Relaxed crystal structures

LaB3O6 (P1), relaxed in r2SCAN:
{"group": "P1", "cell": {"a": 4.492, "b": 4.531, "c": 6.168, "alpha": 108.84, "beta": 80.56, "gamma": 117.9}, "sites": [["La", "1a", 0.998, 0.898, 0.694], ["B", "1a", 0.6944, 0.3875, 0.0611], ["B", "1a", 0.3572, 0.7288, 0.0634], ["B", "1a", 0.64, 0.1888, 0.3899], ["O", "1a", 0.4506, 0.0136, -0.0475], ["O", "1a", 0.0388, 0.4341, -0.015], ["O", "1a", 0.6256, 0.6172, -0.0177], ["O", "1a", 0.6804, 0.4598, 0.3127], ["O", "1a", 0.3663, 0.8708, 0.3146], ["O", "1a", 0.8334, 0.2561, 0.5596]]}
